Relaxed crystal structures

Bi2SnBr2 (R-3m), relaxed in HSE06+D3:
{"group": "R-3m", "cell": {"a": 4.327, "c": 31.107}, "sites": [["Sn", "3a", 0, 0, 0], ["Br", "6c", 0, 0, 0.3856], ["Bi", "6c", 0, 0, 0.1933]]}

BiCuOI2 (P4/nmm), relaxed in HSE06+D3:
{"group": "P4/nmm", "origin": 2, "cell": {"a": 3.971, "c": 15.076}, "sites": [["O", "2a", 0.75, 0.25, 0], ["Cu", "2b", 0.75, 0.25, 0.5], ["Bi", "2c", 0.25, 0.25, 0.0799], ["I", "2c", 0.25, 0.25, 0.8009], ["I", "2c", 0.25, 0.25, 0.3859]]}

Bi6Cu2ThO8Br8 (I4/mmm), relaxed in HSE06+D3:
{"group": "I4/mmm", "cell": {"a": 3.897, "c": 64.042}, "sites": [["Th", "2a", 0, 0, 0], ["Cu", "4d", 0, 0.5, 0.25], ["O", "8g", 0, 0.5, 0.0216], ["O", "8g", 0, 0.5, 0.145], ["Bi", "4e", 0, 0, 0.4589], ["Bi", "4e", 0, 0, 0.1257], ["Bi", "4e", 0, 0, 0.3357], ["Br", "4e", 0, 0, 0.0649], ["Br", "4e", 0, 0, 0.3979], ["Br", "4e", 0, 0, 0.1881], ["Br", "4e", 0, 0, 0.274]]}

Bi6Cu2ThO8I2Cl6 (I4/mmm), relaxed in HSE06+D3:
{"group": "I4/mmm", "cell": {"a": 3.885, "c": 61.626}, "sites": [["Th", "2a", 0, 0, 0], ["Cu", "4d", 0, 0.5, 0.25], ["O", "8g", 0, 0.5, 0.0225], ["O", "8g", 0, 0.5, 0.1389], ["Bi", "4e", 0, 0, 0.4573], ["Bi", "4e", 0, 0, 0.1188], ["Bi", "4e", 0, 0, 0.3411], ["Cl", "4e", 0, 0, 0.0641], ["Cl", "4e", 0, 0, 0.4023], ["Cl", "4e", 0, 0, 0.1804], ["I", "4e", 0, 0, 0.2784]]}

BiSbSe2S (Pnma), relaxed in HSE06+D3:
{"group": "Pnma", "cell": {"a": 11.446, "b": 3.956, "c": 11.194}, "sites": [["Bi", "4c", 0.0035, 0.25, 0.1729], ["Sb", "4c", 0.3506, 0.25, 0.9651], ["S", "4c", 0.047, 0.25, 0.6234], ["Se", "4c", 0.2125, 0.25, 0.3085], ["Se", "4c", 0.3717, 0.25, 0.5598]]}

BiSbSeS2 (Pnma), relaxed in HSE06+D3:
{"group": "Pnma", "cell": {"a": 11.211, "b": 3.918, "c": 11.112}, "sites": [["Bi", "4c", 0.0025, 0.25, 0.1754], ["Sb", "4c", 0.3485, 0.25, 0.9598], ["S", "4c", 0.0517, 0.25, 0.6226], ["S", "4c", 0.2041, 0.25, 0.3118], ["Se", "4c", 0.3692, 0.25, 0.5616]]}
